Relaxed structures from a DFT study of Ga on As's site near the interface of pseudomorphic Al0.25Ga0.75As on GaAs(001)

They can include metastable forms and reference structures, such as a clean host or a free molecule. Learned potentials proposed many of the starting structures, and made any amorphous part.

A periodic cell (Al12As95Ga85, charge +3, net moment 1 μB), relaxed in r2SCAN:
192
Lattice="11.3359 0 0 0 11.3359 0 0 0 34.0223" pbc="T T T"
As 1.409 1.404 0.698
As 7.079 1.408 0.698
As 4.249 4.245 0.698
As 9.915 4.244 0.698
As 1.411 7.076 0.699
As 7.078 7.074 0.698
As 4.247 9.913 0.698
As 9.916 9.912 0.698
Ga 5.665 2.829 2.121
Ga 11.332 2.827 2.12
Ga 2.832 5.662 2.12
Ga 8.499 5.662 2.121
Ga 5.665 8.496 2.12
Ga 11.333 8.497 2.121
Ga 2.83 11.33 2.121
Ga 8.499 11.331 2.12
As 4.249 1.413 3.529
As 9.917 1.412 3.53
As 1.414 4.247 3.529
As 7.082 4.248 3.53
As 4.249 7.08 3.53
As 9.917 7.08 3.53
As 1.413 9.915 3.531
As 7.082 9.915 3.529
Ga 0 -0.001 4.954
Ga 5.667 -0.001 4.953
Ga 2.833 2.833 4.952
Ga 8.502 2.833 4.953
Ga -0.001 5.667 4.953
Ga 5.667 5.668 4.954
Ga 2.834 8.501 4.952
Ga 8.501 8.501 4.953
As 1.418 1.417 6.361
As 7.086 1.417 6.361
As 4.252 4.251 6.36
As 9.92 4.25 6.361
As 1.418 7.085 6.361
As 7.086 7.085 6.361
As 4.251 9.919 6.361
As 9.919 9.918 6.361
Ga 2.837 0.004 7.788
Ga 8.504 0.003 7.788
Ga 0.003 2.837 7.788
Ga 5.671 2.837 7.787
Ga 2.836 5.672 7.787
Ga 8.504 5.671 7.788
Ga 0.002 8.505 7.788
Ga 5.67 8.505 7.788
As 4.256 1.421 9.194
As 9.922 1.42 9.194
As 1.421 4.255 9.193
As 7.088 4.255 9.195
As 4.255 7.089 9.194
As 9.923 7.089 9.194
As 1.421 9.923 9.195
As 7.088 9.923 9.194
Ga 0.005 0.007 10.623
Ga 5.673 0.007 10.623
Ga 2.841 2.842 10.621
Ga 8.507 2.84 10.623
Ga 0.006 5.675 10.621
Ga 5.673 5.675 10.623
Ga 2.839 8.509 10.623
Ga 8.508 8.509 10.622
As 1.425 1.428 12.026
As 7.091 1.424 12.029
As 4.258 4.26 12.03
As 9.926 4.259 12.027
As 1.423 7.093 12.028
As 7.091 7.094 12.028
As 4.258 9.928 12.028
As 9.924 9.927 12.029
Ga 2.841 0.013 13.453
Ga 8.509 0.009 13.457
Ga 0.01 2.846 13.453
Ga 5.675 2.843 13.457
Ga 2.842 5.681 13.457
Ga 8.51 5.677 13.453
Ga 0.007 8.512 13.455
Ga 5.676 8.513 13.455
As 4.257 1.43 14.863
As 9.93 1.429 14.858
As 1.425 4.266 14.864
As 7.096 4.263 14.86
As 4.257 7.103 14.863
As 9.924 7.097 14.862
As 1.422 9.937 14.857
As 7.091 9.93 14.866
Ga 0.008 0.015 16.286
Ga 5.673 0.013 16.287
Ga 2.841 2.849 16.289
Ga 8.519 2.847 16.281
Ga 0.007 5.684 16.287
Ga 5.678 5.682 16.278
Ga 2.841 8.529 16.282
Ga 8.507 8.511 16.288
As 1.421 1.431 17.696
As 7.097 1.434 17.686
As 4.261 4.273 17.687
As 9.935 4.262 17.698
As 1.42 7.12 17.688
As 7.088 7.097 17.697
As 4.251 9.945 17.704
As 9.925 9.937 17.697
Ga 2.843 0.039 19.131
Ga 8.498 0.006 19.111
Ga 0.025 2.853 19.126
Ga 5.682 2.852 19.099
Ga 2.844 5.702 19.092
Ga 8.513 5.676 19.106
Ga 5.669 8.52 19.11
Ga 11.333 8.521 19.122
As 9.921 1.434 20.533
As 4.257 1.469 20.529
As 1.449 4.29 20.507
As 7.093 4.266 20.521
As 4.252 7.109 20.524
As 9.918 7.098 20.532
As 7.082 9.931 20.535
As 1.422 9.956 20.556
Al 5.652 0.024 21.934
Ga 8.473 2.818 21.939
Al 0.028 5.684 21.924
Al 5.685 5.696 21.928
Ga 8.48 8.491 21.947
Ga 2.855 2.913 21.988
Ga 2.827 8.504 21.953
Al 11.225 11.27 21.979
Ga 1.542 1.377 23.255
As 9.921 4.247 23.324
As 7.068 1.414 23.369
As 4.305 4.309 23.36
As 1.412 7.088 23.369
As 7.081 7.085 23.363
As 4.238 9.933 23.363
As 9.871 9.871 23.398
Ga 5.658 2.838 24.777
Ga 2.853 5.681 24.762
Ga 8.486 5.667 24.817
Ga 5.661 8.492 24.816
Ga 11.326 8.476 24.798
Ga 8.459 11.313 24.78
Ga 11.165 2.937 24.943
Ga 2.818 11.255 24.892
As 4.243 1.419 26.206
As 9.886 1.359 26.23
As 1.46 4.226 26.189
As 7.082 4.229 26.212
As 4.243 7.076 26.22
As 9.915 7.066 26.218
As 7.074 9.904 26.223
As 1.394 9.86 26.257
Al 11.326 5.644 27.629
Al 5.666 5.654 27.631
Ga 8.496 8.484 27.649
Al 5.657 11.314 27.636
Ga 2.84 2.805 27.664
Ga 8.477 2.83 27.666
Ga 2.839 8.462 27.676
Al 0.003 11.309 27.66
As 1.407 1.4 29.06
As 7.067 1.392 29.057
As 4.253 4.244 29.053
As 9.923 4.234 29.051
As 1.408 7.044 29.059
As 7.075 7.067 29.05
As 4.245 9.911 29.057
As 9.91 9.903 29.059
Ga 5.66 2.822 30.479
Ga 11.332 2.819 30.483
Ga 2.833 5.644 30.487
Ga 8.497 5.656 30.474
Ga 5.665 8.488 30.478
Ga 11.326 8.479 30.476
Ga 2.828 11.322 30.483
Ga 8.495 11.316 30.483
As 4.243 1.406 31.891
As 9.91 1.406 31.889
As 1.412 4.234 31.896
As 7.082 4.238 31.886
As 4.245 7.075 31.889
As 9.911 7.071 31.89
As 1.411 9.9 31.886
As 7.078 9.905 31.892
Ga 2.83 2.821 33.317
Ga 8.497 2.825 33.313
Al 5.665 5.658 33.303
Al 11.332 5.657 33.307
Ga 2.829 8.491 33.313
Ga 8.497 8.491 33.314
Al 5.662 11.327 33.307
Al 11.329 11.322 33.302

A periodic cell (Al12As95Ga85, charge +3, net moment 1 μB), relaxed in r2SCAN:
192
Lattice="11.3359 0 0 0 11.3359 0 0 0 34.0223" pbc="T T T"
As 1.401 1.402 0.695
As 7.073 1.406 0.699
As 4.244 4.244 0.698
As 9.91 4.243 0.698
As 1.405 7.074 0.699
As 7.072 7.072 0.698
As 4.242 9.911 0.698
As 9.911 9.912 0.698
Ga 5.662 2.829 2.122
Ga 11.328 2.826 2.12
Ga 2.829 5.662 2.122
Ga 8.495 5.662 2.121
Ga 5.661 8.496 2.121
Ga 11.33 8.496 2.122
Ga 2.825 11.329 2.12
Ga 8.495 11.331 2.122
As 4.246 1.412 3.53
As 9.915 1.411 3.532
As 1.411 4.247 3.53
As 7.08 4.247 3.532
As 4.247 7.08 3.532
As 9.915 7.08 3.531
As 1.411 9.915 3.532
As 7.079 9.915 3.531
Ga -0.001 0 4.954
Ga 5.666 0 4.953
Ga 2.833 2.833 4.952
Ga 8.501 2.834 4.953
Ga -0.001 5.667 4.953
Ga 5.667 5.668 4.954
Ga 2.833 8.502 4.953
Ga 8.501 8.502 4.953
As 1.418 1.419 6.363
As 7.086 1.419 6.362
As 4.252 4.252 6.362
As 9.92 4.252 6.363
As 1.418 7.087 6.362
As 7.086 7.087 6.363
As 4.251 9.92 6.363
As 9.92 9.92 6.363
Ga 2.839 0.006 7.787
Ga 8.506 0.005 7.787
Ga 0.005 2.839 7.787
Ga 5.673 2.84 7.787
Ga 2.839 5.673 7.787
Ga 8.507 5.673 7.787
Ga 0.005 8.507 7.787
Ga 5.672 8.507 7.787
As 4.258 1.425 9.195
As 9.926 1.424 9.197
As 1.424 4.259 9.195
As 7.091 4.258 9.196
As 4.258 7.092 9.197
As 9.925 7.092 9.196
As 1.424 9.927 9.197
As 7.091 9.926 9.196
Ga 0.01 0.01 10.622
Ga 5.678 0.011 10.619
Ga 2.845 2.846 10.619
Ga 8.511 2.844 10.621
Ga 0.011 5.679 10.619
Ga 5.678 5.679 10.621
Ga 2.844 8.512 10.621
Ga 8.512 8.513 10.619
As 1.433 1.433 12.031
As 7.096 1.428 12.03
As 4.263 4.264 12.033
As 9.931 4.264 12.029
As 1.427 7.097 12.03
As 7.097 7.098 12.03
As 4.264 9.932 12.029
As 9.929 9.93 12.031
Ga 2.851 0.016 13.45
Ga 0.015 2.851 13.45
Ga 8.517 5.683 13.45
Ga 5.682 8.517 13.45
Ga 8.516 0.015 13.451
Ga 5.684 2.848 13.452
Ga 2.847 5.684 13.452
Ga 0.014 8.517 13.451
As 4.271 1.433 14.867
As 9.939 1.431 14.858
As 1.433 4.272 14.867
As 7.106 4.266 14.863
As 4.265 7.106 14.863
As 9.933 7.102 14.867
As 1.431 9.94 14.858
As 7.101 9.934 14.867
Ga 0.018 0.019 16.278
Ga 5.689 0.015 16.285
Ga 2.852 2.853 16.28
Ga 8.532 2.85 16.276
Ga 0.014 5.689 16.285
Ga 5.685 5.686 16.27
Ga 2.85 8.533 16.276
Ga 8.514 8.514 16.284
As 1.433 1.433 17.693
As 7.123 1.435 17.694
As 4.274 4.274 17.683
As 9.947 4.263 17.703
As 1.434 7.123 17.694
As 7.099 7.099 17.696
As 4.263 9.947 17.702
As 9.94 9.94 17.7
Ga 2.855 0.045 19.122
Ga 8.52 0.003 19.12
Ga 0.044 2.855 19.122
Ga 5.698 2.856 19.087
Ga 2.856 5.699 19.087
Ga 8.52 5.678 19.102
Ga 0.002 8.521 19.119
Ga 5.677 8.521 19.102
As 4.283 1.466 20.513
As 1.465 4.284 20.513
As 7.105 4.265 20.518
As 4.264 7.105 20.518
As 9.929 7.096 20.535
As 7.095 9.93 20.535
As 9.959 1.441 20.56
As 1.441 9.959 20.56
Al 5.668 0.029 21.927
Ga 8.486 2.83 21.945
Al 0.028 5.669 21.928
Al 5.696 5.696 21.922
Ga 2.829 8.486 21.944
Ga 8.487 8.488 21.944
Ga 2.893 2.893 21.977
Al 11.24 11.241 21.994
Ga 1.492 1.495 23.299
As 9.922 4.248 23.34
As 4.247 9.922 23.34
As 7.078 1.414 23.367
As 4.312 4.313 23.355
As 1.414 7.079 23.367
As 7.085 7.086 23.361
As 9.869 9.87 23.41
Ga 5.662 2.841 24.765
Ga 2.84 5.663 24.765
Ga 8.482 5.662 24.819
Ga 5.661 8.483 24.819
Ga 11.319 8.46 24.794
Ga 8.459 11.32 24.794
Ga 11.2 2.843 24.883
Ga 2.843 11.199 24.883
As 4.212 1.431 26.174
As 9.865 1.374 26.245
As 1.43 4.213 26.175
As 7.072 4.231 26.213
As 4.231 7.073 26.213
As 9.903 7.064 26.219
As 1.373 9.866 26.245
As 7.063 9.904 26.219
Al 11.31 5.636 27.623
Al 5.653 5.654 27.632
Al 5.635 11.311 27.623
Ga 2.814 2.815 27.656
Ga 8.459 2.832 27.673
Ga 2.831 8.46 27.673
Ga 8.484 8.485 27.653
Al 11.317 11.319 27.659
As 7.041 1.395 29.049
As 4.24 4.241 29.047
As 1.394 7.042 29.049
As 7.065 7.066 29.048
As 1.398 1.399 29.056
As 9.911 4.233 29.052
As 4.232 9.912 29.052
As 9.901 9.902 29.058
Ga 5.644 2.822 30.482
Ga 11.323 2.817 30.484
Ga 2.821 5.645 30.482
Ga 8.487 5.656 30.479
Ga 5.655 8.488 30.478
Ga 11.315 8.478 30.477
Ga 2.817 11.324 30.484
Ga 8.477 11.316 30.477
As 4.232 1.405 31.893
As 9.897 1.405 31.884
As 1.404 4.233 31.893
As 7.072 4.236 31.884
As 4.235 7.073 31.884
As 9.903 7.069 31.891
As 1.404 9.898 31.884
As 7.069 9.904 31.891
Ga 2.822 2.822 33.319
Ga 8.489 2.823 33.314
Al 5.657 5.658 33.303
Al 11.326 5.655 33.308
Ga 2.823 8.49 33.314
Ga 8.49 8.491 33.317
Al 5.655 11.327 33.308
Al 11.319 11.32 33.298

A periodic cell (Al12As95Ga85, net moment 2 μB), relaxed in r2SCAN:
192
Lattice="11.3359 0 0 0 11.3359 0 0 0 34.0223" pbc="T T T"
As 1.406 1.406 0.705
As 7.077 1.409 0.701
As 4.248 4.248 0.702
As 9.915 4.247 0.702
As 1.409 7.077 0.701
As 7.076 7.076 0.704
As 4.247 9.915 0.702
As 9.915 9.916 0.702
Ga 5.665 2.831 2.121
Ga 11.331 2.83 2.123
Ga 2.831 5.665 2.121
Ga 8.498 5.664 2.122
Ga 5.664 8.499 2.122
Ga 11.333 8.498 2.121
Ga 2.829 11.331 2.123
Ga 8.498 11.333 2.121
As 4.248 1.414 3.536
As 9.916 1.414 3.537
As 1.413 4.249 3.536
As 7.082 4.249 3.537
As 4.248 7.082 3.537
As 9.917 7.082 3.536
As 1.413 9.916 3.537
As 7.081 9.917 3.536
Ga -0.001 0 4.954
Ga 5.667 0 4.953
Ga 2.833 2.834 4.952
Ga 8.501 2.834 4.953
Ga -0.001 5.668 4.953
Ga 5.667 5.668 4.953
Ga 2.833 8.502 4.953
Ga 8.501 8.502 4.952
As 1.417 1.418 6.368
As 7.085 1.418 6.368
As 4.251 4.252 6.367
As 9.919 4.252 6.368
As 1.417 7.086 6.368
As 7.085 7.086 6.368
As 4.251 9.92 6.368
As 9.919 9.919 6.368
Ga 2.837 0.003 7.785
Ga 8.504 0.003 7.784
Ga 0.003 2.837 7.785
Ga 5.671 2.837 7.784
Ga 2.837 5.672 7.784
Ga 8.505 5.671 7.784
Ga 0.003 8.505 7.784
Ga 5.67 8.505 7.784
As 4.255 1.421 9.199
As 9.922 1.421 9.2
As 1.421 4.256 9.199
As 7.088 4.255 9.2
As 4.254 7.089 9.2
As 9.922 7.089 9.199
As 1.42 9.923 9.2
As 7.088 9.923 9.199
Ga 0.005 0.006 10.616
Ga 5.674 0.007 10.616
Ga 2.841 2.842 10.614
Ga 8.507 2.84 10.617
Ga 0.006 5.675 10.616
Ga 5.673 5.674 10.616
Ga 2.839 8.508 10.617
Ga 8.508 8.509 10.615
As 1.425 1.427 12.027
As 7.091 1.424 12.032
As 4.257 4.258 12.032
As 9.926 4.259 12.03
As 1.423 7.092 12.032
As 7.091 7.092 12.029
As 4.258 9.927 12.031
As 9.925 9.926 12.031
Ga 2.843 0.013 13.445
Ga 8.511 0.009 13.449
Ga 0.011 2.844 13.445
Ga 5.676 2.843 13.449
Ga 2.842 5.678 13.449
Ga 8.51 5.678 13.446
Ga 0.008 8.512 13.449
Ga 5.677 8.511 13.446
As 4.259 1.427 14.865
As 9.934 1.426 14.859
As 1.426 4.26 14.865
As 7.097 4.261 14.862
As 4.26 7.098 14.862
As 9.925 7.095 14.864
As 1.425 9.936 14.859
As 7.094 9.927 14.864
Ga 0.013 0.014 16.282
Ga 5.679 0.01 16.28
Ga 2.844 2.845 16.285
Ga 8.523 2.846 16.274
Ga 0.009 5.68 16.279
Ga 5.678 5.679 16.274
Ga 2.845 8.524 16.274
Ga 8.511 8.512 16.284
As 1.426 1.427 17.702
As 7.108 1.427 17.682
As 4.266 4.267 17.689
As 9.936 4.26 17.699
As 1.426 7.11 17.682
As 7.092 7.093 17.697
As 4.259 9.937 17.699
As 9.931 9.933 17.699
Ga 2.855 0.028 19.128
Ga 8.512 0.01 19.115
Ga 5.69 2.842 19.093
Ga 0.027 2.855 19.128
Ga 2.841 5.692 19.092
Ga 8.514 5.676 19.111
Ga 0.009 8.513 19.114
Ga 5.675 8.515 19.111
As 9.933 1.431 20.543
As 4.278 1.457 20.518
As 1.456 4.281 20.516
As 7.096 4.259 20.525
As 4.258 7.097 20.524
As 9.926 7.095 20.535
As 1.43 9.934 20.543
As 7.094 9.928 20.535
Al 5.663 0.018 21.934
Al 0.017 5.665 21.934
Al 5.682 5.683 21.938
Ga 2.838 2.842 21.977
Ga 8.496 2.836 21.954
Ga 2.835 8.497 21.954
Ga 8.496 8.497 21.956
Al 11.291 11.29 21.971
Ga 1.461 1.463 23.346
As 7.077 1.414 23.371
As 4.285 4.285 23.35
As 9.921 4.254 23.361
As 1.413 7.079 23.37
As 7.083 7.084 23.366
As 4.253 9.922 23.362
As 9.896 9.897 23.391
Ga 5.653 2.839 24.776
Ga 11.279 2.806 24.824
Ga 2.839 5.655 24.775
Ga 8.492 5.662 24.802
Ga 5.661 8.493 24.802
Ga 11.33 8.484 24.796
Ga 2.799 11.279 24.822
Ga 8.483 11.331 24.796
As 4.233 1.413 26.198
As 9.88 1.401 26.244
As 1.415 4.235 26.199
As 7.076 4.237 26.214
As 4.237 7.077 26.214
As 9.91 7.073 26.218
As 1.4 9.879 26.245
As 7.073 9.911 26.218
Ga 2.825 2.825 27.634
Al 5.659 5.659 27.625
Al 11.327 5.651 27.625
Ga 8.492 8.493 27.64
Al 5.65 11.328 27.625
Al 11.322 11.322 27.637
Ga 8.471 2.827 27.659
Ga 2.827 8.471 27.66
As 1.405 1.405 29.049
As 4.246 4.246 29.049
As 7.072 7.072 29.049
As 7.056 1.4 29.062
As 9.914 4.243 29.051
As 1.4 7.056 29.063
As 4.243 9.914 29.051
As 9.91 9.91 29.058
Ga 5.651 2.827 30.478
Ga 11.328 2.823 30.471
Ga 2.827 5.651 30.478
Ga 8.494 5.661 30.471
Ga 5.66 8.494 30.471
Ga 11.325 8.49 30.476
Ga 2.823 11.329 30.471
Ga 8.489 11.325 30.475
As 4.237 1.409 31.895
As 9.909 1.41 31.89
As 1.409 4.237 31.895
As 7.077 4.243 31.889
As 4.243 7.077 31.89
As 9.909 7.076 31.894
As 1.41 9.909 31.89
As 7.076 9.909 31.894
Ga 2.825 2.825 33.317
Ga 8.495 2.828 33.311
Al 5.662 5.662 33.304
Al 11.33 5.66 33.305
Ga 2.828 8.495 33.311
Ga 8.495 8.495 33.315
Al 5.66 11.33 33.305
Al 11.328 11.329 33.303

A periodic cell (Al12As95Ga85, charge -2), relaxed in r2SCAN:
192
Lattice="11.3359 0 0 0 11.3359 0 0 0 34.0223" pbc="T T T"
As 1.412 1.417 0.711
As 7.081 1.418 0.697
As 4.25 4.255 0.699
As 9.918 4.256 0.701
As 1.413 7.086 0.698
As 7.08 7.085 0.705
As 4.251 9.924 0.701
As 9.918 9.924 0.7
Ga 2.833 0.001 2.117
Ga 8.499 0.003 2.112
Ga 5.666 2.837 2.112
Ga 11.332 2.838 2.116
Ga 2.832 5.671 2.112
Ga 8.5 5.67 2.115
Ga 5.665 8.505 2.115
Ga 11.334 8.505 2.112
As 4.251 1.419 3.535
As 9.917 1.418 3.535
As 1.416 4.255 3.535
As 7.083 4.252 3.535
As 4.249 7.086 3.535
As 9.919 7.087 3.534
As 1.415 9.92 3.536
As 7.083 9.922 3.535
Ga -0.001 0.002 4.949
Ga 5.668 0.002 4.949
Ga 2.833 2.836 4.948
Ga 8.5 2.835 4.949
Ga -0.001 5.67 4.949
Ga 5.667 5.67 4.949
Ga 2.833 8.503 4.949
Ga 8.501 8.504 4.948
As 1.417 1.418 6.367
As 7.085 1.418 6.366
As 4.251 4.252 6.366
As 9.919 4.252 6.366
As 1.417 7.086 6.366
As 7.085 7.086 6.366
As 4.251 9.92 6.366
As 9.919 9.919 6.366
Ga 2.834 0 7.785
Ga 8.501 0.001 7.784
Ga 0 2.835 7.785
Ga 5.669 2.834 7.784
Ga 2.834 5.669 7.784
Ga 8.502 5.668 7.785
Ga 0 8.502 7.784
Ga 5.668 8.503 7.785
As 4.253 1.417 9.198
As 9.918 1.417 9.197
As 1.418 4.252 9.197
As 7.086 4.25 9.198
As 4.251 7.085 9.198
As 9.92 7.085 9.198
As 1.418 9.917 9.197
As 7.086 9.92 9.198
Ga 5.669 0 10.622
Ga 2.836 2.835 10.617
Ga 8.502 2.833 10.622
Ga 0.001 5.668 10.622
Ga 5.668 5.667 10.619
Ga 2.834 8.501 10.622
Ga 8.503 8.503 10.619
Ga -0.001 11.334 10.617
As 1.418 1.416 12.02
As 7.086 1.416 12.034
As 9.921 4.25 12.031
As 4.252 4.25 12.03
As 1.418 7.084 12.034
As 7.086 7.084 12.025
As 4.252 9.918 12.031
As 9.92 9.918 12.03
Ga 2.831 0.003 13.45
Ga 0.005 2.829 13.45
Ga 5.668 2.833 13.46
Ga 2.836 5.665 13.46
Ga 8.501 5.669 13.453
Ga 0.001 8.503 13.46
Ga 5.671 8.499 13.454
Ga 8.505 11.335 13.46
As 4.243 1.418 14.861
As 9.929 1.416 14.861
As 1.42 4.24 14.861
As 7.087 4.253 14.862
As 4.255 7.085 14.862
As 9.917 7.084 14.862
As 1.418 9.926 14.861
As 7.086 9.915 14.862
Ga 0.007 0.004 16.302
Ga 2.832 2.829 16.306
Ga 8.51 2.835 16.286
Ga 5.667 5.665 16.295
Ga 11.334 5.657 16.282
Ga 2.837 8.508 16.286
Ga 8.504 8.502 16.297
Ga 5.66 11.332 16.282
As 1.417 1.416 17.719
As 7.081 1.416 17.666
As 9.922 4.25 17.699
As 4.253 4.252 17.703
As 1.417 7.08 17.666
As 7.084 7.083 17.702
As 4.251 9.921 17.699
As 9.921 9.92 17.699
Ga 8.489 0.014 19.11
Ga 5.674 2.816 19.117
Ga 2.816 5.673 19.118
Ga 8.504 5.665 19.134
Ga 0.014 8.489 19.11
Ga 5.666 8.503 19.133
Ga 2.845 0 19.155
Ga 0.001 2.844 19.155
As 4.261 1.441 20.537
As 9.895 1.406 20.522
As 7.082 4.244 20.534
As 1.44 4.262 20.538
As 4.243 7.083 20.534
As 9.918 7.094 20.534
As 1.405 9.896 20.521
As 7.093 9.918 20.534
Al 11.332 5.661 21.949
Al 5.66 11.334 21.949
Al 0.017 0.018 21.955
Ga 2.766 2.766 22.035
Ga 8.516 2.843 21.974
Al 5.661 5.663 21.96
Ga 2.841 8.517 21.974
Ga 8.497 8.499 21.984
Ga 1.375 1.385 23.364
As 7.079 1.416 23.375
As 4.255 4.26 23.355
As 9.914 4.276 23.393
As 1.412 7.083 23.375
As 7.069 7.074 23.37
As 4.271 9.92 23.393
As 9.916 9.921 23.355
Ga 2.781 0.063 24.725
Ga 0.055 2.789 24.727
Ga 8.523 0.013 24.793
Ga 5.647 2.838 24.791
Ga 2.834 5.651 24.792
Ga 8.493 5.675 24.783
Ga 0.008 8.527 24.792
Ga 5.669 8.499 24.782
As 4.261 1.401 26.225
As 9.91 1.452 26.225
As 1.393 4.269 26.226
As 7.082 4.25 26.216
As 4.244 7.089 26.216
As 9.919 7.093 26.211
As 1.445 9.918 26.223
As 7.085 9.925 26.21
Al 5.676 0.014 27.627
Al 11.331 0.002 27.592
Ga 2.835 2.841 27.595
Ga 8.485 2.82 27.635
Al 0.007 5.684 27.628
Al 5.661 5.668 27.614
Ga 2.813 8.493 27.634
Ga 8.503 8.511 27.619
As 1.411 1.419 29.033
As 4.247 4.255 29.049
As 9.915 4.26 29.044
As 7.078 7.087 29.044
As 4.251 9.923 29.044
As 9.924 9.932 29.048
As 7.075 1.414 29.08
As 1.407 7.083 29.08
Ga 2.829 0.007 30.445
Ga -0.001 2.837 30.445
Ga 8.507 0.003 30.466
Ga 5.655 2.839 30.465
Ga 2.831 5.662 30.466
Ga 8.499 5.672 30.454
Ga 5.664 8.508 30.453
Ga 11.331 8.515 30.466
As 4.239 1.419 31.893
As 9.923 1.424 31.892
As 1.411 4.247 31.893
As 7.08 4.257 31.89
As 4.249 7.089 31.89
As 9.912 7.09 31.891
As 1.416 9.931 31.892
As 7.082 9.92 31.891
Al 0 0.008 33.3
Al 5.663 0.004 33.293
Ga 2.826 2.833 33.304
Ga 8.5 2.839 33.295
Al 5.665 5.673 33.297
Al 11.332 5.671 33.293
Ga 2.831 8.508 33.295
Ga 8.496 8.504 33.301

A periodic cell (Al12As95Ga85, charge -1, net moment 1 μB), relaxed in r2SCAN:
192
Lattice="11.3359 0 0 0 11.3359 0 0 0 34.0223" pbc="T T T"
As 1.406 1.406 0.704
As 7.077 1.41 0.698
As 4.247 4.247 0.699
As 9.914 4.248 0.699
As 1.409 7.077 0.698
As 7.076 7.077 0.701
As 4.247 9.915 0.699
As 9.915 9.916 0.7
Ga 5.664 2.831 2.115
Ga 11.33 2.831 2.117
Ga 2.83 5.665 2.115
Ga 8.498 5.664 2.116
Ga 5.664 8.499 2.116
Ga 11.333 8.499 2.115
Ga 2.83 11.331 2.117
Ga 8.498 11.334 2.115
As 4.248 1.414 3.535
As 9.915 1.414 3.536
As 1.413 4.249 3.535
As 7.081 4.249 3.535
As 4.248 7.082 3.535
As 9.916 7.082 3.535
As 1.413 9.916 3.536
As 7.081 9.917 3.535
Ga 2.833 2.834 4.95
Ga -0.001 0 4.951
Ga 5.668 0 4.951
Ga 8.501 2.834 4.951
Ga -0.001 5.668 4.951
Ga 5.667 5.668 4.951
Ga 2.833 8.502 4.951
Ga 8.502 8.502 4.95
As 1.417 1.418 6.369
As 7.085 1.418 6.368
As 4.251 4.252 6.368
As 9.919 4.252 6.369
As 1.417 7.086 6.368
As 7.085 7.086 6.368
As 4.251 9.92 6.369
As 9.919 9.92 6.368
Ga 2.837 0.004 7.786
Ga 8.505 0.004 7.786
Ga 0.003 2.838 7.786
Ga 5.671 2.838 7.785
Ga 2.837 5.672 7.785
Ga 8.505 5.672 7.786
Ga 0.003 8.506 7.786
Ga 5.671 8.506 7.786
As 4.256 1.422 9.201
As 9.922 1.422 9.202
As 1.421 4.257 9.201
As 7.088 4.255 9.202
As 4.254 7.089 9.202
As 9.923 7.09 9.201
As 1.421 9.923 9.202
As 7.089 9.924 9.201
Ga 0.006 0.007 10.622
Ga 5.675 0.007 10.622
Ga 2.842 2.843 10.619
Ga 8.508 2.841 10.623
Ga 0.006 5.676 10.622
Ga 5.674 5.675 10.622
Ga 2.84 8.509 10.623
Ga 8.508 8.509 10.621
As 1.426 1.427 12.031
As 7.092 1.424 12.037
As 4.258 4.259 12.036
As 9.926 4.26 12.035
As 1.423 7.093 12.037
As 7.092 7.093 12.034
As 4.259 9.927 12.035
As 9.926 9.927 12.035
Ga 2.844 0.014 13.454
Ga 8.512 0.01 13.459
Ga 0.013 2.845 13.454
Ga 5.677 2.843 13.459
Ga 2.842 5.678 13.459
Ga 8.511 5.679 13.456
Ga 0.009 8.513 13.459
Ga 5.679 8.511 13.456
As 4.26 1.427 14.871
As 9.936 1.428 14.865
As 1.426 4.261 14.871
As 7.097 4.262 14.868
As 4.261 7.098 14.868
As 9.927 7.097 14.87
As 1.427 9.937 14.865
As 7.096 9.927 14.87
Ga 0.017 0.018 16.295
Ga 5.681 0.01 16.293
Ga 2.843 2.844 16.297
Ga 8.524 2.848 16.286
Ga 0.009 5.682 16.293
Ga 5.677 5.678 16.289
Ga 2.847 8.525 16.286
Ga 8.514 8.515 16.299
As 1.428 1.429 17.715
As 7.112 1.428 17.689
As 4.263 4.264 17.698
As 9.934 4.262 17.707
As 1.427 7.113 17.689
As 7.093 7.095 17.704
As 4.261 9.935 17.707
As 9.937 9.938 17.707
Ga 2.86 0.026 19.145
Ga 8.52 0.019 19.131
Ga 5.688 2.836 19.107
Ga 0.025 2.861 19.145
Ga 2.835 5.689 19.107
Ga 8.513 5.679 19.128
Ga 0.018 8.521 19.131
Ga 5.678 8.514 19.128
As 4.281 1.454 20.53
As 1.453 4.282 20.53
As 7.09 4.258 20.53
As 4.257 7.091 20.53
As 9.929 7.104 20.54
As 7.103 9.93 20.54
As 9.935 1.438 20.559
As 1.437 9.937 20.559
Al 5.666 0.006 21.949
Al 0.005 5.667 21.949
Ga 2.809 2.81 21.991
Ga 8.498 2.854 21.975
Al 5.675 5.676 21.954
Ga 2.853 8.499 21.975
Ga 8.504 8.505 21.975
Al 11.317 11.318 21.988
As 7.078 1.416 23.377
Ga 1.466 1.467 23.421
As 4.27 4.271 23.355
As 9.889 4.296 23.378
As 1.415 7.079 23.377
As 7.083 7.083 23.37
As 4.295 9.89 23.378
As 9.914 9.915 23.401
Ga 11.28 2.781 24.711
Ga 2.78 11.281 24.711
Ga 8.493 0.007 24.814
Ga 5.64 2.829 24.79
Ga 2.828 5.641 24.79
Ga 8.477 5.675 24.796
Ga 0.006 8.494 24.814
Ga 5.674 8.478 24.796
As 4.223 1.381 26.186
As 9.888 1.431 26.237
As 1.38 4.224 26.185
As 7.071 4.239 26.216
As 4.238 7.072 26.216
As 9.908 7.076 26.22
As 1.431 9.889 26.237
As 7.075 9.908 26.22
Ga 2.817 2.818 27.591
Ga 8.47 2.818 27.648
Al 11.334 5.648 27.614
Al 5.654 5.655 27.622
Ga 2.817 8.471 27.648
Ga 8.497 8.498 27.634
Al 5.647 11.334 27.614
Al 11.328 11.329 27.604
As 1.405 1.406 29.037
As 4.234 4.235 29.037
As 9.91 4.244 29.046
As 7.071 7.072 29.047
As 4.244 9.91 29.046
As 9.919 9.919 29.048
As 7.053 1.399 29.064
As 1.399 7.054 29.064
Ga 5.644 2.825 30.465
Ga 11.328 2.823 30.454
Ga 2.824 5.645 30.465
Ga 8.494 5.66 30.461
Ga 5.659 8.495 30.461
Ga 11.326 8.493 30.463
Ga 2.822 11.329 30.454
Ga 8.492 11.327 30.463
As 4.234 1.407 31.892
As 9.911 1.41 31.886
As 1.407 4.235 31.892
As 7.073 4.243 31.884
As 4.242 7.074 31.884
As 9.908 7.078 31.89
As 1.409 9.912 31.886
As 7.077 9.909 31.89
Ga 2.823 2.824 33.309
Ga 8.494 2.829 33.299
Al 5.661 5.662 33.296
Al 11.329 5.661 33.296
Ga 2.828 8.495 33.299
Ga 8.494 8.495 33.305
Al 5.66 11.33 33.296
Al 11.329 11.33 33.296
